Relaxed point defects in ScLiB2O5 (P-1)

Each is one defect in a periodic cell, named by the atoms that it adds and removes. Nearby atoms may have rearranged, and its site needn't be the most stable one. Unless it was free, the lattice is the bulk crystal's, which may come from another functional.

One O vacancy (B24Li12O59Sc12), relaxed in HSE06:
107
Lattice="3.6492 -3.7514 -9.0937 -2.2533 -1.4175 -18.0066 9.6668 6.9499 -0.4033" pbc="T T T"
B 8.724 0.225 -25.825
O 3.212 -2.761 -24.616
O 6.347 -0.225 -24.589
Sc 9.937 2.135 -24.429
O 8.33 2.089 -22.969
O 3.561 -1.326 -22.767
O 1.861 -4.714 -22.695
B 8.649 2.102 -21.627
Sc 5.223 -1.479 -21.339
Sc 2.045 -1.616 -21.243
O 8.831 0.843 -21.043
O 5.655 0.722 -20.934
O 8.84 3.227 -20.932
O 2.417 -3.52 -20.708
O 6.856 -0.992 -20.05
O 3.68 -1.096 -20.008
O 0.497 -1.274 -19.869
B 6.468 0.317 -19.794
B 3.249 0.192 -19.7
Li 9.701 3.24 -19.067
O 9.897 1.289 -18.898
Li 6.449 3.02 -18.91
Li 3.254 -3.529 -18.794
O 6.692 1.068 -18.755
O 3.47 0.92 -18.648
O 8.08 3.426 -17.907
Li 8.305 1.521 -17.765
O 4.865 3.193 -17.747
O 1.635 -3.368 -17.608
Li 5.071 1.232 -17.576
Li 1.852 1.127 -17.499
B 8.279 4.202 -16.884
O 7.856 5.504 -16.66
B 1.837 -2.608 -16.573
B 5.009 -2.462 -16.648
O 4.64 -1.14 -16.416
O 1.429 -1.3 -16.337
O 9.086 1.471 -15.87
O 2.778 1.143 -15.66
O 5.999 1.228 -15.71
O 9.111 3.844 -15.736
O 5.92 3.627 -15.602
O 2.65 -2.992 -15.426
B 12.495 2.693 -15.255
B 9.289 2.59 -15.156
Sc 3.057 -0.751 -15.107
Sc 6.272 -0.685 -15.129
Sc -0.156 -0.889 -15.031
B 6.132 2.366 -15.02
B 2.921 2.262 -14.947
O 7.837 -0.408 -13.758
O 9.613 2.571 -13.818
O 1.43 -0.779 -13.689
O 4.639 -0.654 -13.731
O 6.422 2.404 -13.671
O 3.231 2.269 -13.605
Sc 11.223 2.672 -12.456
B 4.948 -0.658 -12.386
B 8.152 -0.447 -12.423
B -1.453 -0.915 -12.268
B 1.738 -0.757 -12.345
Sc 8.018 2.531 -12.329
Sc 4.808 2.354 -12.235
O 8.392 4.784 -12.065
O 1.95 -2.021 -11.781
O 5.158 -1.927 -11.843
O 1.889 0.377 -11.657
O 5.108 0.457 -11.663
O 8.381 0.659 -11.706
O 9.669 3.133 -11.158
O 6.448 2.945 -11.029
O 3.181 -3.697 -10.856
B 9.242 4.438 -10.938
B 6.028 4.253 -10.815
B 2.768 -2.384 -10.638
Li 9.16 0.532 -9.855
O 9.453 5.217 -9.919
O 6.168 -1.553 -9.66
Li 2.837 0.357 -9.706
Li 5.931 0.398 -9.73
O 2.974 -1.611 -9.615
Li 7.864 5.415 -8.772
O 7.546 0.753 -8.723
O 1.189 0.545 -8.605
Li 1.388 -1.39 -8.472
Li 4.555 -1.394 -8.508
O 4.414 0.531 -8.505
B 7.74 1.532 -7.702
O 10.549 2.951 -7.606
O 7.289 2.823 -7.449
B 4.672 1.046 -7.324
O 4.318 2.393 -7.049
O 8.646 5.318 -6.86
O 2.183 -1.502 -6.573
O 2.087 0.881 -6.371
Sc 8.991 3.415 -6.304
B 5.419 -0.095 -6.098
Sc 5.797 3.397 -6.13
B 2.34 -0.387 -5.852
O 7.415 3.414 -4.825
O 9.166 6.451 -4.82
O 2.671 -0.388 -4.514
B 7.729 3.409 -3.484
Sc 1.099 -0.406 -3.058
O 4.645 2.022 -2.792
O 7.912 4.53 -2.778
B 2.33 1.446 -1.608
